Relaxed structures from a DFT study of the aqueous equilibrium [Al(C5H7O2)(H2O)4]²⁺ ⇌ [Al(C5H7O2)(OH)(H2O)3]⁺ + H⁺; ligand, in any protonation state: acetylacetonate

They can include metastable forms and fragments. Learned potentials proposed many of the starting structures.

A dissolved species (1 Al, 5 C, 15 H and 6 O atoms, charge +2, singlet), relaxed in B3LYP-D4 in a continuum of water:
27
pbc="F F F"
Al -0.054 0.099 -1.203
C 1.626 1.78 2.203
C 0.814 0.826 1.387
O 0.818 1.036 0.112
C 0.103 -0.221 1.988
C -0.668 -1.144 1.265
C -1.394 -2.253 1.957
O -0.796 -1.102 -0.017
H 2.672 1.752 1.856
H 1.257 2.805 2.032
H 1.586 1.548 3.274
H 0.156 -0.327 3.07
H -2.467 -2.191 1.713
H -1.258 -2.223 3.045
H -1.031 -3.218 1.566
O -1.565 1.322 -1.11
O 0.63 1.267 -2.584
O -0.933 -0.871 -2.602
O 1.5 -1.027 -1.484
H -2.427 1.056 -1.472
H -1.738 1.777 -0.267
H 1.586 1.293 -2.763
H 0.301 2.18 -2.634
H -1.648 -1.499 -2.403
H -1.107 -0.479 -3.475
H 2.354 -0.761 -1.102
H 1.682 -1.424 -2.353

A dissolved species (1 Al, 5 C, 15 H and 6 O atoms, charge +2, singlet), relaxed in B3LYP-D4 in a continuum of water:
27
pbc="F F F"
Al 0.485 0.933 -0.59
C 1.418 -2.357 1.768
C 0.56 -1.402 1.002
O 1.183 -0.429 0.423
C -0.83 -1.572 0.93
C -1.675 -0.708 0.217
C -3.152 -0.94 0.169
O -1.245 0.319 -0.433
H 0.833 -3.158 2.236
H 1.974 -1.802 2.542
H 2.167 -2.794 1.086
H -1.274 -2.419 1.45
H -3.669 -0.05 0.565
H -3.465 -1.052 -0.882
H -3.452 -1.826 0.741
O 2.224 1.744 -0.833
O 0.354 2.067 0.986
O -0.209 2.345 -1.682
O 0.79 -0.078 -2.216
H 2.691 2.095 -0.055
H 2.888 1.314 -1.399
H -0.129 2.91 0.94
H 0.12 1.651 1.834
H -1.161 2.542 -1.704
H 0.278 3.172 -1.837
H 1.356 -0.869 -2.189
H 0.942 0.362 -3.07

A dissolved species (1 Al, 5 C, 15 H and 6 O atoms, charge +2, singlet), relaxed in B3LYP-D4 in a continuum of water:
27
pbc="F F F"
Al 0.851 -0.435 -0.694
C -3.229 0.277 -0.376
C -1.793 0.244 0.041
O -0.97 -0.249 -0.824
C -1.391 0.722 1.295
C -0.056 0.708 1.732
C 0.318 1.226 3.085
O 0.914 0.258 1.014
H -3.32 0.864 -1.304
H -3.559 -0.749 -0.61
H -3.876 0.706 0.398
H -2.15 1.121 1.965
H -0.552 1.593 3.643
H 0.813 0.422 3.654
H 1.054 2.039 2.968
O 0.976 -1.175 -2.48
O 1.116 1.318 -1.492
O 0.657 -2.248 -0.032
O 2.748 -0.659 -0.57
H -0.186 -2.716 -0.159
H 0.382 1.73 -1.979
H 0.62 -2.062 -2.662
H 3.303 -0.78 -1.359
H 1.936 1.536 -1.967
H 1.37 -2.902 -0.134
H 0.758 -0.617 -3.247
H 3.267 -0.172 0.092

A dissolved species with 12 outer waters (1 Al, 5 C, 39 H and 18 O atoms, charge +2, singlet), relaxed in B3LYP-D4 in a continuum of water:
63
pbc="F F F"
Al -0.136 -0.703 0.486
C 1.666 0.757 3.987
C 0.912 -0.191 3.108
O 0.619 0.243 1.929
C 0.547 -1.462 3.571
C -0.222 -2.371 2.825
C -0.654 -3.676 3.419
O -0.608 -2.144 1.62
H 2.589 1.071 3.472
H 1.06 1.664 4.143
H 1.916 0.313 4.958
H 0.835 -1.742 4.583
H -1.755 -3.724 3.417
H -0.283 -3.811 4.442
H -0.295 -4.499 2.78
O -1.843 0.11 0.816
O 0.292 0.727 -0.665
O -0.853 -1.711 -0.961
O 1.588 -1.489 0.189
H -2.517 0.079 0.075
H -1.853 1.05 1.144
H 1.178 0.821 -1.118
H -0.364 1.193 -1.252
H -1.59 -2.349 -0.773
H -0.988 -1.29 -1.854
H 2.388 -0.92 0.32
H 1.761 -2.055 -0.621
O -1.031 -0.501 -3.331
H -1.179 0.461 -3.148
H -1.685 -0.763 -3.996
O 3.744 0.134 0.405
H 4.607 -0.286 0.547
H 3.656 0.788 1.118
O 2.168 -2.912 -1.951
H 1.983 -2.269 -2.68
H 1.564 -3.654 -2.102
O 0.809 2.979 1.431
H 0.868 2.004 1.556
H 1.059 3.121 0.505
O -1.896 2.717 1.465
H -2.264 3.006 2.314
H -0.931 2.951 1.483
O 1.667 -0.896 -3.711
H 0.69 -0.747 -3.692
H 1.914 -0.949 -4.646
O -3.644 0.241 -1.133
H -3.633 1.225 -1.174
H -3.224 -0.048 -1.958
O -1.139 2.054 -2.466
H -0.396 2.681 -2.635
H -1.868 2.541 -2.018
O -3.2 2.972 -0.933
H -3.781 3.742 -1.02
H -2.796 3.021 -0.032
O 2.564 1.043 -1.973
H 3.185 0.716 -1.289
H 2.43 0.321 -2.63
O -2.577 -3.45 0.096
H -2.063 -3.182 0.886
H -3.474 -3.116 0.254
O 1.239 3.371 -2.83
H 1.435 4.14 -2.273
H 1.809 2.65 -2.484

A dissolved species (1 Al, 5 C, 14 H and 6 O atoms, charge +1, singlet), relaxed in B3LYP-D4 in a continuum of water:
26
pbc="F F F"
Al 0.804 0.09 1.126
C 1.087 1.098 -2.941
C 0.466 0.578 -1.68
O 1.2 0.626 -0.627
C -0.845 0.072 -1.682
C -1.473 -0.428 -0.533
C -2.872 -0.958 -0.588
O -0.905 -0.465 0.623
H 0.409 1.026 -3.8
H 2.01 0.533 -3.149
H 1.381 2.15 -2.79
H -1.399 0.067 -2.619
H -2.875 -2.005 -0.243
H -3.503 -0.387 0.113
H -3.299 -0.902 -1.597
O 1.419 -1.761 0.703
O 0.244 -0.497 2.928
O -0.005 1.875 1.495
O 2.369 0.551 1.831
H 0.94 -0.784 3.543
H 3.011 0.925 1.215
H 2.158 -2.116 1.224
H 0.37 2.387 2.231
H -0.481 -1.14 3
H -0.971 1.936 1.577
H 0.757 -2.469 0.637

A dissolved species (1 Al, 5 C, 12 H and 5 O atoms, charge +1, singlet), relaxed in B3LYP-D4 in a continuum of water:
23
pbc="F F F"
Al -1.243 -0.862 0.154
C 0.879 2.152 2.129
C 0.505 1.217 1.023
O -0.485 0.429 1.255
C 1.205 1.217 -0.196
C 0.878 0.367 -1.254
C 1.634 0.394 -2.542
O -0.092 -0.495 -1.195
H 1.124 1.564 3.03
H 0.008 2.779 2.38
H 1.729 2.791 1.862
H 2.033 1.912 -0.323
H 2.057 -0.606 -2.734
H 0.934 0.611 -3.367
H 2.438 1.14 -2.534
O -1.82 -2.405 -0.901
O -0.593 -2.154 1.36
O -2.903 -0.345 0.265
H -2.769 -2.49 -1.097
H -1.337 -2.646 -1.709
H -0.869 -3.086 1.361
H -0.239 -1.926 2.237
H -3.073 0.443 0.796

A dissolved species (1 Al, 5 C, 14 H and 6 O atoms, charge +1, singlet), relaxed in B3LYP-D4 in a continuum of water:
26
pbc="F F F"
Al 0.317 0.488 -1.254
C 0.839 -2.444 1.692
C 0.28 -1.213 1.05
O 0.745 -0.93 -0.119
C -0.686 -0.435 1.701
C -1.236 0.732 1.145
C -2.265 1.525 1.892
O -0.903 1.185 -0.01
H 1.933 -2.339 1.783
H 0.404 -2.63 2.682
H 0.652 -3.31 1.037
H -1.024 -0.749 2.688
H -3.186 1.579 1.288
H -2.494 1.09 2.873
H -1.902 2.558 2.02
O -1.105 -0.691 -2.002
O 0.06 1.74 -2.489
O 1.612 -0.357 -2.484
O 1.797 1.498 -0.375
H -1.362 -0.538 -2.927
H -1.014 -1.653 -1.893
H -0.547 2.449 -2.246
H 2.297 -0.94 -2.116
H 2.05 0.221 -3.131
H 2.258 2.165 -0.909
H 2.481 0.998 0.102

A dissolved species (1 Al, 5 C, 14 H and 6 O atoms, charge +1, singlet), relaxed in B3LYP-D4 in a continuum of water:
26
pbc="F F F"
Al 0.335 -1.293 -0.221
C -0.141 2.653 -1.554
C -0.134 1.51 -0.586
O 0.215 0.368 -1.069
C -0.49 1.701 0.756
C -0.502 0.66 1.701
C -0.889 0.924 3.124
O -0.191 -0.552 1.416
H 0.867 2.764 -1.988
H -0.445 3.595 -1.083
H -0.826 2.417 -2.386
H -0.77 2.701 1.081
H -1.146 1.976 3.297
H -1.748 0.285 3.389
H -0.055 0.634 3.784
O 0.892 -1.925 -2.024
O -1.578 -1.565 -0.72
O 0.478 -2.914 0.49
O 2.236 -0.835 0.151
H 0.616 -2.813 -2.306
H 0.725 -1.329 -2.774
H -1.935 -1.084 -1.485
H -1.893 -2.481 -0.793
H 0.844 -3.624 -0.051
H 2.851 -1.576 0.282
H 2.685 -0.196 -0.428

A dissolved species with 12 outer waters (1 Al, 5 C, 38 H and 18 O atoms, charge +1, singlet), relaxed in B3LYP-D4 in a continuum of water:
62
pbc="F F F"
Al 0.169 -0.092 -0.632
C 0.678 1.015 -4.676
C -0.016 0.493 -3.455
O 0.696 0.433 -2.383
C -1.357 0.088 -3.515
C -2.05 -0.459 -2.421
C -3.473 -0.909 -2.563
O -1.529 -0.61 -1.26
H 0.002 1.096 -5.536
H 1.512 0.34 -4.931
H 1.118 2 -4.453
H -1.881 0.18 -4.464
H -3.546 -1.969 -2.272
H -4.1 -0.338 -1.859
H -3.854 -0.778 -3.583
O 0.788 -1.895 -1.04
O -0.464 -0.686 1.097
O -0.628 1.684 -0.35
O 1.749 0.461 0.11
H 0.168 -1.131 1.741
H 2.403 0.745 -0.546
H 1.762 -2.085 -1.031
H -0.121 2.243 0.289
H -1.268 -1.278 1.064
H -1.586 1.734 -0.075
H 0.322 -2.66 -0.6
O -3.134 1.771 0.587
H -2.845 1.563 1.51
H -3.514 2.662 0.629
O -2.567 -2.328 1.234
H -2.887 -2.07 2.139
H -3.282 -2.102 0.62
O 3.466 -2.249 -0.996
H 3.866 -3.125 -1.104
H 3.618 -1.981 -0.056
O 1.143 2.698 1.449
H 1.727 3.436 1.16
H 1.53 1.865 1.065
O -3.264 -1.352 3.669
H -2.776 -0.499 3.561
H -2.837 -1.799 4.415
O -1.928 0.91 2.891
H -1.351 1.578 3.338
H -1.318 0.433 2.287
O -0.147 2.762 3.834
H 0.432 2.446 4.544
H 0.41 2.744 3.014
O -0.512 -3.893 0.177
H -1.299 -3.467 0.584
H -0.869 -4.551 -0.439
O 3.312 -1.14 1.475
H 4.023 -0.631 1.892
H 2.724 -0.471 0.997
O 2.74 4.821 0.661
H 3.684 4.599 0.657
H 2.553 5.095 -0.252
O 1.104 -1.91 2.822
H 2.006 -1.685 2.48
H 1.049 -1.491 3.695
O 3.512 0.156 -2.523
H 2.545 0.289 -2.606
H 3.589 -0.706 -2.066
